Relaxed structures from a DFT study of Ni at the Σ11 (113)[1-10] symmetric tilt grain boundary in fcc Rh

They can include metastable forms and reference structures, such as a clean host or a free molecule. Learned potentials proposed many of the starting structures, and made any amorphous part.

A slab (NiRh167, net moment 4 μB), relaxed in r2SCAN with the first 21 atoms held:
168
Lattice="9.4061 4.4566 0 0 8.9132 0 0 0 39.15" pbc="T T F"
Rh 1.341 5.662 18.885
Rh 4.028 5.662 18.885
Rh 6.716 5.662 18.885
Rh 9.403 5.662 18.885
Rh 2.685 10.119 18.885
Rh 5.372 10.119 18.885
Rh 8.059 10.119 18.885
Rh 1.341 3.236 20.149
Rh 4.028 3.236 20.149
Rh 6.716 3.236 20.149
Rh 2.685 7.693 20.149
Rh 5.372 7.693 20.149
Rh 8.059 7.693 20.149
Rh 9.403 12.149 20.149
Rh 1.341 5.663 21.413
Rh 4.028 5.664 21.413
Rh 6.716 5.664 21.413
Rh 9.403 5.664 21.413
Rh 2.685 10.12 21.413
Rh 5.372 10.12 21.413
Rh 8.059 10.12 21.413
Rh 1.34 5.701 6.477
Rh 4.027 5.701 6.478
Rh 6.714 5.701 6.478
Rh 9.402 5.701 6.478
Rh 2.683 10.157 6.478
Rh 5.371 10.157 6.478
Rh 8.058 10.157 6.478
Rh 1.341 3.256 7.441
Rh 4.029 3.256 7.441
Rh 6.716 3.256 7.44
Rh 2.685 7.712 7.441
Rh 5.372 7.712 7.441
Rh 8.06 7.712 7.441
Rh 9.403 12.169 7.441
Rh 1.34 0.791 8.647
Rh 2.684 5.247 8.647
Rh 5.372 5.247 8.647
Rh 8.059 5.247 8.647
Rh 4.028 9.704 8.647
Rh 6.715 9.704 8.647
Rh 9.403 9.704 8.647
Rh 2.684 2.836 9.776
Rh 5.371 2.836 9.776
Rh 1.34 7.292 9.776
Rh 4.028 7.292 9.776
Rh 6.715 7.292 9.776
Rh 9.402 7.292 9.776
Rh 8.059 11.749 9.776
Rh 1.341 4.864 10.912
Rh 4.028 4.864 10.912
Rh 6.716 4.864 10.912
Rh 9.403 4.864 10.912
Rh 2.685 9.321 10.912
Rh 5.372 9.321 10.912
Rh 8.059 9.321 10.912
Rh 1.34 2.433 12.052
Rh 4.027 2.433 12.052
Rh 2.683 6.89 12.052
Rh 5.371 6.89 12.052
Rh 8.058 6.89 12.052
Rh 6.715 11.346 12.052
Rh 9.402 11.346 12.052
Rh 2.683 4.458 13.217
Rh 5.371 4.458 13.217
Rh 8.058 4.458 13.217
Rh 1.339 8.915 13.217
Rh 4.027 8.915 13.217
Rh 6.714 8.915 13.217
Rh 9.402 8.915 13.217
Rh 2.683 2.026 14.351
Rh 1.339 6.483 14.351
Rh 4.027 6.483 14.351
Rh 6.714 6.483 14.351
Rh 9.402 6.483 14.351
Rh 5.37 10.939 14.351
Rh 8.058 10.939 14.351
Rh 1.34 4.048 15.504
Rh 4.027 4.048 15.504
Rh 6.715 4.048 15.504
Rh 2.684 8.505 15.504
Rh 5.371 8.505 15.504
Rh 8.059 8.505 15.504
Rh 9.402 12.961 15.504
Rh 1.34 1.623 16.642
Rh 2.684 6.08 16.642
Rh 5.371 6.08 16.642
Rh 8.059 6.08 16.642
Rh 4.028 10.537 16.642
Rh 6.715 10.536 16.642
Rh 9.402 10.537 16.642
Rh 2.684 3.644 17.821
Rh 5.371 3.644 17.821
Rh 1.34 8.1 17.821
Rh 4.027 8.1 17.821
Rh 6.715 8.1 17.821
Rh 9.402 8.1 17.822
Rh 8.059 12.557 17.821
Rh 2.683 3.645 22.472
Rh 5.371 3.646 22.474
Rh 1.34 8.101 22.473
Rh 4.027 8.101 22.473
Rh 6.714 8.102 22.474
Rh 9.402 8.102 22.472
Rh 8.058 12.558 22.473
Rh 1.34 1.625 23.655
Rh 2.684 6.082 23.656
Rh 5.372 6.083 23.656
Rh 8.059 6.082 23.655
Rh 4.027 10.539 23.655
Rh 6.713 10.54 23.656
Rh 9.402 10.539 23.656
Rh 1.34 4.051 24.796
Rh 4.027 4.052 24.796
Rh 6.715 4.053 24.797
Rh 2.684 8.508 24.797
Rh 5.371 8.509 24.797
Rh 8.059 8.509 24.796
Rh 9.402 12.965 24.797
Rh 2.682 2.027 25.934
Rh 1.339 6.484 25.936
Rh 4.028 6.484 25.935
Rh 6.716 6.485 25.938
Rh 9.402 6.484 25.934
Rh 5.369 10.942 25.938
Rh 8.057 10.94 25.936
Rh 2.684 4.459 27.095
Rh 5.371 4.461 27.097
Rh 8.059 4.459 27.096
Rh 1.34 8.917 27.098
Rh 4.026 8.916 27.096
Rh 6.713 8.918 27.097
Rh 9.401 8.915 27.095
Rh 1.34 2.438 28.235
Rh 4.032 2.435 28.233
Rh 2.685 6.891 28.239
Rh 5.372 6.891 28.244
Rh 8.055 6.891 28.233
Rh 6.714 11.348 28.244
Rh 9.401 11.347 28.239
Rh 1.34 4.865 29.375
Rh 4.027 4.862 29.372
Rh 6.714 4.861 29.373
Rh 9.405 4.868 29.371
Rh 2.682 9.324 29.372
Rh 5.372 9.317 29.373
Rh 8.06 9.319 29.372
Rh 0.006 2.819 30.504
Rh 2.674 2.819 30.505
Rh 5.362 2.819 30.511
Rh 1.34 7.274 30.507
Rh 4.026 7.28 30.504
Rh 6.725 7.276 30.511
Rh 8.06 11.736 30.504
Rh 1.341 0.835 31.704
Rh 0.003 5.279 31.697
Rh 2.679 5.279 31.696
Rh 5.367 5.282 31.711
Rh 8.065 5.284 31.7
Rh 4.024 9.741 31.7
Rh 6.721 9.738 31.711
Ni 1.34 3.307 32.566
Rh 4.01 3.273 32.668
Rh 6.717 3.276 32.671
Rh 2.685 7.73 32.677
Rh 5.368 7.732 32.672
Rh 8.074 7.729 32.667
Rh 9.4 12.187 32.678

A slab (NiRh167, net moment 3.5 μB), relaxed in r2SCAN with the first 21 atoms held:
168
Lattice="9.4061 4.4566 0 0 8.9132 0 0 0 39.15" pbc="T T F"
Rh 1.341 5.662 18.885
Rh 4.028 5.662 18.885
Rh 6.716 5.662 18.885
Rh 9.403 5.662 18.885
Rh 2.685 10.119 18.885
Rh 5.372 10.119 18.885
Rh 8.059 10.119 18.885
Rh 1.341 3.236 20.149
Rh 4.028 3.236 20.149
Rh 6.716 3.236 20.149
Rh 2.685 7.693 20.149
Rh 5.372 7.693 20.149
Rh 8.059 7.693 20.149
Rh 9.403 12.149 20.149
Rh 1.341 5.663 21.413
Rh 4.028 5.664 21.413
Rh 6.716 5.664 21.413
Rh 9.403 5.664 21.413
Rh 2.685 10.12 21.413
Rh 5.372 10.12 21.413
Rh 8.059 10.12 21.413
Rh 1.339 5.7 6.478
Rh 4.027 5.7 6.478
Rh 6.714 5.7 6.478
Rh 9.402 5.7 6.478
Rh 2.683 10.157 6.478
Rh 5.37 10.157 6.478
Rh 8.058 10.157 6.478
Rh 1.341 3.255 7.441
Rh 4.028 3.255 7.441
Rh 6.716 3.255 7.441
Rh 2.685 7.712 7.441
Rh 5.372 7.712 7.441
Rh 8.06 7.712 7.441
Rh 9.403 12.169 7.441
Rh 1.34 0.791 8.647
Rh 2.684 5.247 8.647
Rh 5.371 5.247 8.647
Rh 8.059 5.247 8.647
Rh 4.028 9.704 8.647
Rh 6.715 9.704 8.647
Rh 9.403 9.704 8.647
Rh 2.684 2.835 9.777
Rh 5.371 2.835 9.777
Rh 1.34 7.292 9.777
Rh 4.027 7.292 9.777
Rh 6.715 7.292 9.777
Rh 9.402 7.292 9.777
Rh 8.059 11.749 9.777
Rh 1.341 4.864 10.913
Rh 4.028 4.864 10.913
Rh 6.716 4.864 10.913
Rh 9.403 4.864 10.913
Rh 2.684 9.321 10.913
Rh 5.372 9.321 10.913
Rh 8.059 9.321 10.913
Rh 1.34 2.433 12.053
Rh 4.027 2.433 12.052
Rh 2.683 6.889 12.053
Rh 5.371 6.89 12.053
Rh 8.058 6.889 12.053
Rh 6.714 11.346 12.053
Rh 9.402 11.346 12.053
Rh 2.683 4.458 13.217
Rh 5.37 4.458 13.217
Rh 8.058 4.458 13.217
Rh 1.339 8.914 13.217
Rh 4.027 8.915 13.217
Rh 6.714 8.914 13.217
Rh 9.402 8.915 13.217
Rh 2.683 2.026 14.351
Rh 1.339 6.482 14.351
Rh 4.027 6.482 14.351
Rh 6.714 6.482 14.352
Rh 9.402 6.482 14.351
Rh 5.37 10.939 14.351
Rh 8.058 10.939 14.352
Rh 1.34 4.048 15.504
Rh 4.027 4.048 15.504
Rh 6.715 4.048 15.504
Rh 2.683 8.505 15.504
Rh 5.371 8.505 15.504
Rh 8.059 8.505 15.504
Rh 9.402 12.961 15.504
Rh 1.34 1.623 16.642
Rh 2.684 6.08 16.642
Rh 5.371 6.08 16.642
Rh 8.059 6.08 16.642
Rh 4.027 10.537 16.642
Rh 6.715 10.536 16.642
Rh 9.402 10.536 16.642
Rh 2.684 3.644 17.821
Rh 5.371 3.644 17.821
Rh 1.34 8.1 17.821
Rh 4.027 8.1 17.821
Rh 6.715 8.1 17.822
Rh 9.402 8.1 17.822
Rh 8.059 12.557 17.821
Rh 2.683 3.645 22.473
Rh 5.371 3.646 22.472
Rh 1.34 8.101 22.472
Rh 4.027 8.101 22.472
Rh 6.715 8.102 22.474
Rh 9.402 8.102 22.472
Rh 8.058 12.559 22.474
Rh 1.34 1.626 23.653
Rh 2.684 6.083 23.655
Rh 5.372 6.082 23.655
Rh 8.063 6.083 23.659
Rh 4.027 10.54 23.653
Rh 6.71 10.54 23.659
Rh 9.401 10.539 23.655
Rh 1.341 4.052 24.797
Rh 4.027 4.052 24.797
Rh 6.716 4.052 24.797
Rh 2.683 8.51 24.798
Rh 5.369 8.509 24.796
Rh 8.058 8.508 24.797
Rh 9.404 12.965 24.795
Rh 2.683 2.03 25.936
Rh 1.34 6.484 25.934
Rh 4.026 6.484 25.934
Rh 6.713 6.483 25.932
Rh 9.403 6.485 25.936
Rh 5.369 10.941 25.936
Rh 8.059 10.94 25.932
Rh 2.683 4.461 27.101
Rh 5.369 4.459 27.096
Rh 8.061 4.457 27.096
Rh 1.345 8.921 27.098
Rh 4.022 8.921 27.098
Rh 6.712 8.914 27.096
Rh 9.404 8.916 27.096
Rh 2.684 6.893 28.242
Rh 5.369 6.892 28.235
Rh 8.059 6.893 28.232
Rh 6.715 11.349 28.232
Rh 9.405 11.348 28.235
Rh 1.345 2.44 28.25
Rh 4.022 2.439 28.25
Rh 0.002 0.413 29.368
Rh 1.348 4.853 29.376
Rh 4.019 4.853 29.376
Rh 6.715 4.867 29.364
Rh 2.684 9.341 29.386
Rh 5.365 9.327 29.368
Rh 8.059 9.323 29.363
Rh -0.001 2.824 30.489
Ni 2.684 2.827 30.481
Rh 5.368 2.824 30.49
Rh 1.333 7.273 30.495
Rh 4.034 7.273 30.495
Rh 6.718 7.279 30.497
Rh 8.056 11.736 30.497
Rh 1.346 0.846 31.703
Rh 2.685 5.267 31.694
Rh 5.372 5.281 31.699
Rh 8.056 5.288 31.708
Rh 6.72 9.744 31.707
Rh 9.404 9.737 31.699
Rh 4.025 9.76 31.703
Rh 1.37 3.25 32.61
Rh 3.997 3.25 32.611
Rh 2.684 7.736 32.649
Rh 6.709 3.27 32.663
Rh 0.008 7.745 32.655
Rh 5.359 7.745 32.656
Rh 8.063 7.727 32.663

A slab (NiRh167, net moment 3.6 μB), relaxed in r2SCAN with the first 21 atoms held:
168
Lattice="9.4061 4.4566 0 0 8.9132 0 0 0 39.15" pbc="T T F"
Rh 1.341 5.662 18.885
Rh 4.028 5.662 18.885
Rh 6.716 5.662 18.885
Rh 9.403 5.662 18.885
Rh 2.685 10.119 18.885
Rh 5.372 10.119 18.885
Rh 8.059 10.119 18.885
Rh 1.341 3.236 20.149
Rh 4.028 3.236 20.149
Rh 6.716 3.236 20.149
Rh 2.685 7.693 20.149
Rh 5.372 7.693 20.149
Rh 8.059 7.693 20.149
Rh 9.403 12.149 20.149
Rh 1.341 5.663 21.413
Rh 4.028 5.664 21.413
Rh 6.716 5.664 21.413
Rh 9.403 5.664 21.413
Rh 2.685 10.12 21.413
Rh 5.372 10.12 21.413
Rh 8.059 10.12 21.413
Rh 0.041 1.296 6.493
Rh 2.638 1.297 6.492
Rh 1.339 5.693 6.483
Rh 4.024 5.705 6.486
Rh 6.724 5.708 6.479
Rh 5.361 10.165 6.479
Rh 8.061 10.162 6.486
Rh 6.709 3.259 7.444
Rh 2.688 7.718 7.44
Rh 5.379 7.716 7.444
Rh 9.399 12.174 7.44
Ni 1.341 3.261 7.513
Rh 4.009 3.255 7.451
Rh 8.079 7.711 7.451
Rh 0.005 5.234 8.639
Rh 2.675 5.235 8.639
Rh 8.065 5.248 8.646
Rh 5.374 5.251 8.646
Rh 4.022 9.705 8.646
Rh 6.713 9.707 8.646
Rh 1.34 0.812 8.654
Rh 0.001 2.839 9.78
Rh 2.68 2.839 9.78
Rh 5.368 2.837 9.779
Rh 1.34 7.302 9.771
Rh 4.024 7.29 9.774
Rh 6.718 7.294 9.779
Rh 8.062 11.747 9.774
Rh 1.34 4.869 10.908
Rh 4.029 4.864 10.911
Rh 6.717 4.862 10.912
Rh 9.402 4.866 10.917
Rh 2.686 9.323 10.917
Rh 5.371 9.319 10.912
Rh 8.059 9.32 10.911
Rh 1.34 2.433 12.053
Rh 4.031 2.431 12.059
Rh 2.683 6.889 12.051
Rh 5.369 6.89 12.052
Rh 8.054 6.888 12.059
Rh 6.717 11.346 12.052
Rh 9.403 11.345 12.051
Rh 2.683 4.457 13.216
Rh 5.372 4.458 13.216
Rh 8.059 4.456 13.22
Rh 1.339 8.915 13.217
Rh 4.026 8.912 13.22
Rh 6.713 8.915 13.216
Rh 9.401 8.913 13.216
Rh 1.339 6.483 14.35
Rh 6.716 6.484 14.348
Rh 5.369 10.941 14.348
Rh 2.682 2.025 14.354
Rh 4.027 6.481 14.351
Rh 9.402 6.482 14.354
Rh 8.058 10.938 14.351
Rh 1.34 4.048 15.504
Rh 4.027 4.049 15.504
Rh 6.714 4.048 15.504
Rh 2.684 8.504 15.505
Rh 5.371 8.505 15.504
Rh 8.059 8.505 15.504
Rh 9.402 12.961 15.505
Rh 1.34 1.623 16.643
Rh 2.684 6.08 16.641
Rh 5.372 6.08 16.641
Rh 8.058 6.08 16.642
Rh 4.028 10.536 16.642
Rh 6.714 10.537 16.64
Rh 9.402 10.536 16.642
Rh 2.684 3.644 17.822
Rh 5.371 3.644 17.82
Rh 1.34 8.1 17.821
Rh 4.028 8.1 17.821
Rh 6.715 8.101 17.82
Rh 9.402 8.101 17.822
Rh 8.058 12.556 17.821
Rh 2.683 3.645 22.473
Rh 5.371 3.645 22.473
Rh 1.34 8.102 22.473
Rh 4.027 8.102 22.473
Rh 6.715 8.102 22.473
Rh 9.402 8.102 22.473
Rh 8.058 12.559 22.473
Rh 1.34 1.626 23.655
Rh 2.683 6.083 23.655
Rh 5.371 6.082 23.655
Rh 8.059 6.082 23.656
Rh 4.027 10.539 23.656
Rh 6.715 10.539 23.655
Rh 9.402 10.539 23.655
Rh 1.34 4.052 24.797
Rh 4.027 4.052 24.797
Rh 6.715 4.052 24.797
Rh 2.683 8.509 24.797
Rh 5.371 8.509 24.797
Rh 8.058 8.509 24.797
Rh 9.402 12.966 24.797
Rh 2.683 2.028 25.936
Rh 1.339 6.485 25.936
Rh 4.027 6.485 25.936
Rh 6.714 6.485 25.936
Rh 9.402 6.485 25.936
Rh 5.37 10.941 25.936
Rh 8.058 10.941 25.935
Rh 2.683 4.46 27.097
Rh 5.371 4.46 27.096
Rh 8.058 4.46 27.097
Rh 1.339 8.917 27.097
Rh 4.027 8.917 27.097
Rh 6.714 8.917 27.097
Rh 9.402 8.917 27.096
Rh 1.34 2.435 28.241
Rh 4.028 2.435 28.241
Rh 2.684 6.892 28.241
Rh 5.372 6.892 28.241
Rh 8.059 6.892 28.241
Rh 6.715 11.349 28.241
Rh 9.403 11.349 28.241
Rh 1.34 4.863 29.371
Rh 4.028 4.863 29.371
Rh 6.715 4.864 29.371
Rh 9.402 4.863 29.371
Rh 2.684 9.32 29.371
Rh 5.371 9.32 29.371
Rh 8.059 9.32 29.371
Rh 2.684 2.819 30.505
Rh 5.371 2.819 30.505
Rh 1.34 7.275 30.505
Rh 4.028 7.275 30.505
Rh 6.715 7.275 30.505
Rh 9.402 7.275 30.505
Rh 8.059 11.732 30.505
Rh 1.341 0.826 31.71
Rh 2.685 5.282 31.71
Rh 5.372 5.282 31.71
Rh 8.06 5.282 31.71
Rh 4.029 9.739 31.71
Rh 6.716 9.739 31.71
Rh 9.403 9.739 31.71
Rh 1.339 3.272 32.673
Rh 4.027 3.272 32.673
Rh 6.714 3.272 32.673
Rh 2.683 7.729 32.673
Rh 5.371 7.729 32.673
Rh 8.058 7.729 32.673
Rh 9.402 12.185 32.673

A slab (NiRh168, net moment 2.9 μB), relaxed in r2SCAN with the first 21 atoms held:
169
Lattice="9.4061 4.4566 0 0 8.9132 0 0 0 39.15" pbc="T T F"
Rh 1.341 5.662 18.885
Rh 4.028 5.662 18.885
Rh 6.716 5.662 18.885
Rh 9.403 5.662 18.885
Rh 2.685 10.119 18.885
Rh 5.372 10.119 18.885
Rh 8.059 10.119 18.885
Rh 1.341 3.236 20.149
Rh 4.028 3.236 20.149
Rh 6.716 3.236 20.149
Rh 2.685 7.693 20.149
Rh 5.372 7.693 20.149
Rh 8.059 7.693 20.149
Rh 9.403 12.149 20.149
Rh 1.341 5.663 21.413
Rh 4.028 5.664 21.413
Rh 6.716 5.664 21.413
Rh 9.403 5.664 21.413
Rh 2.685 10.12 21.413
Rh 5.372 10.12 21.413
Rh 8.059 10.12 21.413
Ni 2.684 3.728 5.51
Rh 2.684 1.272 6.442
Rh 1.34 5.696 6.452
Rh 4.027 5.696 6.452
Rh 6.71 5.697 6.474
Rh 9.389 5.694 6.463
Rh 5.384 10.15 6.463
Rh 8.063 10.154 6.474
Rh 1.301 3.25 7.445
Rh 4.068 3.249 7.445
Rh 6.73 3.253 7.445
Rh 0 7.714 7.435
Rh 2.684 7.719 7.433
Rh 5.371 7.714 7.435
Rh 8.046 7.71 7.446
Rh 1.341 0.795 8.637
Rh 2.684 5.248 8.646
Rh 5.373 5.249 8.648
Rh 8.058 5.254 8.646
Rh 4.027 9.708 8.637
Rh 6.716 9.711 8.646
Rh 9.401 9.707 8.648
Rh 2.684 2.834 9.781
Rh 5.375 2.836 9.784
Rh 1.341 7.294 9.767
Rh 4.026 7.294 9.767
Rh 6.713 7.293 9.777
Rh 9.399 7.293 9.784
Rh 8.06 11.75 9.777
Rh 1.342 4.865 10.909
Rh 4.027 4.865 10.909
Rh 6.714 4.862 10.917
Rh 9.402 4.865 10.909
Rh 2.685 9.322 10.908
Rh 5.373 9.322 10.909
Rh 8.06 9.319 10.918
Rh 2.683 6.891 12.05
Rh 1.336 2.434 12.053
Rh 4.031 2.434 12.053
Rh 5.368 6.89 12.051
Rh 8.049 6.887 12.065
Rh 6.724 11.344 12.065
Rh 9.405 11.347 12.051
Rh 2.683 4.459 13.216
Rh 5.37 4.458 13.217
Rh 8.06 4.458 13.215
Rh 1.341 8.915 13.214
Rh 4.026 8.915 13.214
Rh 6.712 8.915 13.215
Rh 9.402 8.915 13.217
Rh 2.683 2.026 14.35
Rh 1.341 6.483 14.351
Rh 4.026 6.483 14.351
Rh 6.713 6.482 14.353
Rh 9.403 6.482 14.351
Rh 5.369 10.939 14.351
Rh 8.059 10.939 14.353
Rh 1.34 4.048 15.504
Rh 4.027 4.048 15.504
Rh 6.715 4.048 15.506
Rh 2.684 8.505 15.503
Rh 5.37 8.505 15.504
Rh 8.059 8.504 15.506
Rh 9.403 12.962 15.504
Rh 1.34 1.624 16.642
Rh 2.683 6.08 16.642
Rh 5.373 6.081 16.64
Rh 8.059 6.08 16.642
Rh 4.028 10.537 16.642
Rh 6.715 10.536 16.642
Rh 9.401 10.537 16.64
Rh 2.684 3.644 17.822
Rh 5.371 3.644 17.822
Rh 1.34 8.1 17.822
Rh 4.027 8.1 17.822
Rh 6.715 8.1 17.821
Rh 9.403 8.101 17.822
Rh 8.059 12.557 17.821
Rh 2.683 3.645 22.473
Rh 5.371 3.645 22.473
Rh 1.34 8.102 22.473
Rh 4.027 8.102 22.473
Rh 6.714 8.102 22.473
Rh 9.402 8.102 22.473
Rh 8.058 12.559 22.473
Rh 1.34 1.626 23.656
Rh 2.684 6.082 23.656
Rh 5.371 6.082 23.655
Rh 8.059 6.082 23.655
Rh 4.027 10.539 23.656
Rh 6.715 10.539 23.655
Rh 9.402 10.539 23.655
Rh 1.34 4.052 24.798
Rh 4.027 4.052 24.797
Rh 6.715 4.052 24.797
Rh 2.683 8.509 24.797
Rh 5.371 8.509 24.797
Rh 8.059 8.509 24.797
Rh 9.402 12.965 24.797
Rh 2.683 2.028 25.936
Rh 1.339 6.484 25.935
Rh 4.027 6.484 25.935
Rh 6.714 6.484 25.936
Rh 9.402 6.484 25.936
Rh 5.37 10.941 25.936
Rh 8.058 10.941 25.936
Rh 2.683 4.46 27.097
Rh 5.371 4.46 27.097
Rh 8.058 4.46 27.096
Rh 1.34 8.917 27.097
Rh 4.027 8.917 27.097
Rh 6.714 8.917 27.097
Rh 9.402 8.917 27.097
Rh 1.341 2.435 28.241
Rh 4.028 2.435 28.241
Rh 2.684 6.892 28.241
Rh 5.372 6.892 28.241
Rh 8.059 6.892 28.241
Rh 6.715 11.348 28.241
Rh 9.403 11.348 28.241
Rh 1.34 4.863 29.371
Rh 4.028 4.863 29.371
Rh 6.715 4.863 29.371
Rh 9.402 4.863 29.371
Rh 2.684 9.32 29.371
Rh 5.372 9.32 29.371
Rh 8.059 9.32 29.371
Rh 2.684 2.818 30.505
Rh 5.371 2.819 30.505
Rh 1.34 7.275 30.505
Rh 4.028 7.275 30.505
Rh 6.715 7.275 30.505
Rh 9.402 7.275 30.505
Rh 8.059 11.732 30.505
Rh 1.341 0.826 31.71
Rh 2.685 5.282 31.71
Rh 5.372 5.282 31.71
Rh 8.06 5.282 31.71
Rh 4.029 9.739 31.71
Rh 6.716 9.739 31.71
Rh 9.404 9.739 31.71
Rh 1.339 3.272 32.673
Rh 4.027 3.272 32.673
Rh 6.714 3.272 32.673
Rh 2.683 7.729 32.673
Rh 5.371 7.728 32.673
Rh 8.058 7.728 32.673
Rh 9.402 12.185 32.673
